Relaxed structures from a DFT study of the Nb adatom on Al-terminated D022 Al3Nb(001)

They can include metastable forms and reference structures, such as a clean host or a free molecule. Learned potentials proposed many of the starting structures, and made any amorphous part.

A slab (Al64Nb17), relaxed in r2SCAN with the first 32 atoms held:
81
Lattice="7.669 -7.669 0 7.669 7.669 0 0 0 24" pbc="T T F"
Al 7.669 -5.752 6.5
Al 5.752 -3.834 6.5
Al 9.586 -3.835 6.5
Al 3.834 -1.917 6.5
Al 7.669 -1.917 6.5
Al 11.504 -1.917 6.5
Al 1.917 0 6.5
Al 5.752 0 6.5
Al 9.586 0 6.5
Al 13.421 0 6.5
Al 3.834 1.917 6.5
Al 7.669 1.917 6.5
Al 11.504 1.917 6.5
Al 5.752 3.834 6.5
Al 9.586 3.835 6.5
Al 7.669 5.752 6.5
Nb 5.752 -5.752 8.645
Al 3.834 -3.834 8.645
Al 7.669 -3.835 8.645
Nb 1.917 -1.917 8.645
Nb 5.752 -1.917 8.645
Nb 9.586 -1.917 8.645
Al 0 0 8.645
Al 3.834 0 8.645
Al 7.669 0 8.645
Al 11.504 0 8.645
Nb 1.917 1.917 8.645
Nb 5.752 1.917 8.645
Nb 9.586 1.917 8.645
Al 3.835 3.834 8.645
Al 7.669 3.835 8.645
Nb 5.752 5.752 8.645
Al 7.673 -5.752 10.819
Al 9.585 -3.851 10.814
Al 5.75 -3.837 10.808
Al 3.839 -1.907 10.79
Al 7.664 -1.92 10.8
Al 11.508 -1.928 10.79
Al 1.917 0.016 10.814
Al 5.753 0.009 10.792
Al 9.593 -0.007 10.788
Al 13.419 0.003 10.809
Al 3.827 1.917 10.821
Al 7.679 1.917 10.793
Al 11.506 1.917 10.801
Al 5.753 3.826 10.792
Al 9.593 3.842 10.788
Al 7.664 5.754 10.801
Nb 3.827 -3.813 12.937
Al 1.921 -1.907 12.929
Al 5.75 -1.903 12.932
Al 9.59 -1.928 12.929
Nb 7.69 0.009 12.931
Nb 11.496 -0.021 12.937
Al 9.613 1.917 12.924
Nb 7.69 3.825 12.931
Al 5.749 5.737 12.932
Al 5.757 -5.752 13.004
Nb 7.655 -3.822 12.974
Nb 3.841 0.01 12.964
Nb 15.324 -0.012 12.974
Al 5.761 1.917 12.961
Nb 3.841 3.824 12.965
Al 9.552 -5.752 13.164
Al 11.423 -1.956 15.019
Al 3.756 -1.879 15.018
Al 7.742 -1.877 15.042
Al 5.782 -0.07 15.037
Al 9.633 0.081 15.045
Al 9.633 3.754 15.046
Al 5.782 3.905 15.037
Al 7.742 5.713 15.043
Al 9.549 -3.883 15.081
Al 5.705 -3.67 15.111
Al 13.371 -0.166 15.113
Al 1.882 0.048 15.08
Al 7.63 1.917 15.052
Al 11.721 1.918 15.11
Al 3.942 1.918 15.205
Nb 7.41 -5.754 15.293
Al 9.554 -5.753 16.878

A slab (Al64Nb17), relaxed in r2SCAN with the first 32 atoms held:
81
Lattice="7.669 -7.669 0 7.669 7.669 0 0 0 24" pbc="T T F"
Al 7.669 -5.752 6.5
Al 5.752 -3.834 6.5
Al 9.586 -3.835 6.5
Al 3.834 -1.917 6.5
Al 7.669 -1.917 6.5
Al 11.504 -1.917 6.5
Al 1.917 0 6.5
Al 5.752 0 6.5
Al 9.586 0 6.5
Al 13.421 0 6.5
Al 3.834 1.917 6.5
Al 7.669 1.917 6.5
Al 11.504 1.917 6.5
Al 5.752 3.834 6.5
Al 9.586 3.835 6.5
Al 7.669 5.752 6.5
Nb 5.752 -5.752 8.645
Al 3.834 -3.834 8.645
Al 7.669 -3.835 8.645
Nb 1.917 -1.917 8.645
Nb 5.752 -1.917 8.645
Nb 9.586 -1.917 8.645
Al 0 0 8.645
Al 3.834 0 8.645
Al 7.669 0 8.645
Al 11.504 0 8.645
Nb 1.917 1.917 8.645
Nb 5.752 1.917 8.645
Nb 9.586 1.917 8.645
Al 3.835 3.834 8.645
Al 7.669 3.835 8.645
Nb 5.752 5.752 8.645
Al 7.665 -5.752 10.819
Al 5.753 -3.851 10.814
Al 9.588 -3.838 10.808
Al 3.831 -1.928 10.79
Al 7.675 -1.92 10.801
Al 11.5 -1.907 10.79
Al 1.919 0.003 10.808
Al 5.746 -0.007 10.788
Al 9.585 0.009 10.792
Al 13.422 0.016 10.814
Al 3.833 1.917 10.801
Al 7.66 1.917 10.793
Al 11.511 1.917 10.821
Al 5.746 3.842 10.788
Al 9.585 3.826 10.792
Al 7.675 5.754 10.801
Nb 11.511 -3.813 12.937
Al 5.748 -1.928 12.929
Al 9.589 -1.903 12.932
Al 13.417 -1.907 12.929
Nb 3.842 -0.021 12.937
Nb 7.649 0.009 12.931
Al 5.726 1.917 12.925
Nb 7.649 3.825 12.932
Al 9.589 5.737 12.932
Al 9.581 -5.752 13.005
Nb 7.683 -3.823 12.974
Nb 0.014 -0.012 12.974
Nb 11.498 0.01 12.965
Al 9.577 1.917 12.961
Nb 11.498 3.824 12.965
Al 5.786 -5.752 13.164
Al 3.913 -1.956 15.018
Al 7.598 -1.879 15.042
Al 11.581 -1.879 15.018
Al 9.556 -0.07 15.036
Al 5.705 0.078 15.046
Al 5.705 3.756 15.046
Al 9.556 3.904 15.037
Al 7.598 5.713 15.043
Al 5.788 -3.882 15.08
Al 9.634 -3.672 15.11
Al 1.966 -0.163 15.11
Al 13.457 0.047 15.08
Al 3.621 1.917 15.109
Al 7.707 1.917 15.053
Al 11.396 1.917 15.204
Nb 7.927 -5.753 15.293
Al 5.784 -5.752 16.877

A slab (Al64Nb17), relaxed in r2SCAN with the first 32 atoms held:
81
Lattice="7.669 -7.669 0 7.669 7.669 0 0 0 24" pbc="T T F"
Al 7.669 -5.752 6.5
Al 5.752 -3.834 6.5
Al 9.586 -3.835 6.5
Al 3.834 -1.917 6.5
Al 7.669 -1.917 6.5
Al 11.504 -1.917 6.5
Al 1.917 0 6.5
Al 5.752 0 6.5
Al 9.586 0 6.5
Al 13.421 0 6.5
Al 3.834 1.917 6.5
Al 7.669 1.917 6.5
Al 11.504 1.917 6.5
Al 5.752 3.834 6.5
Al 9.586 3.835 6.5
Al 7.669 5.752 6.5
Nb 5.752 -5.752 8.645
Al 3.834 -3.834 8.645
Al 7.669 -3.835 8.645
Nb 1.917 -1.917 8.645
Nb 5.752 -1.917 8.645
Nb 9.586 -1.917 8.645
Al 0 0 8.645
Al 3.834 0 8.645
Al 7.669 0 8.645
Al 11.504 0 8.645
Nb 1.917 1.917 8.645
Nb 5.752 1.917 8.645
Nb 9.586 1.917 8.645
Al 3.835 3.834 8.645
Al 7.669 3.835 8.645
Nb 5.752 5.752 8.645
Al 7.669 -5.746 10.81
Al 5.757 -3.834 10.81
Al 9.581 -3.834 10.809
Al 3.833 -1.919 10.796
Al 7.669 -1.923 10.809
Al 11.505 -1.919 10.796
Al 1.915 -0.001 10.796
Al 5.754 0.001 10.796
Al 9.585 0.001 10.796
Al 13.423 -0.001 10.796
Al 3.836 1.919 10.796
Al 7.669 1.918 10.801
Al 11.502 1.919 10.796
Al 5.753 3.834 10.801
Al 9.585 3.834 10.802
Al 7.669 5.751 10.802
Nb 3.835 0 12.898
Nb 11.504 0 12.899
Nb 3.836 -3.834 12.983
Nb 7.669 -3.834 12.96
Al 1.925 -1.909 12.963
Al 5.746 -1.911 12.961
Al 9.592 -1.911 12.961
Al 13.413 -1.909 12.962
Nb 0 0.001 12.983
Nb 7.669 -0.001 12.982
Al 1.923 1.911 12.961
Al 5.744 1.909 12.962
Al 9.594 1.909 12.962
Al 13.415 1.911 12.961
Nb 3.833 3.835 12.982
Nb 7.669 3.834 12.952
Al 7.668 -5.801 15.095
Al 5.702 -3.833 15.095
Al 9.636 -3.836 15.095
Al 3.832 -1.872 15.059
Al 7.671 -1.867 15.095
Al 11.504 -1.873 15.059
Al 1.962 0 15.059
Al 5.707 0.001 15.058
Al 9.631 0.003 15.058
Al 13.376 -0.003 15.059
Al 3.837 1.873 15.058
Al 7.668 1.917 15.07
Al 11.503 1.873 15.059
Al 5.752 3.835 15.071
Al 9.586 3.833 15.071
Al 7.67 5.751 15.072
Nb 7.669 -3.834 16.75
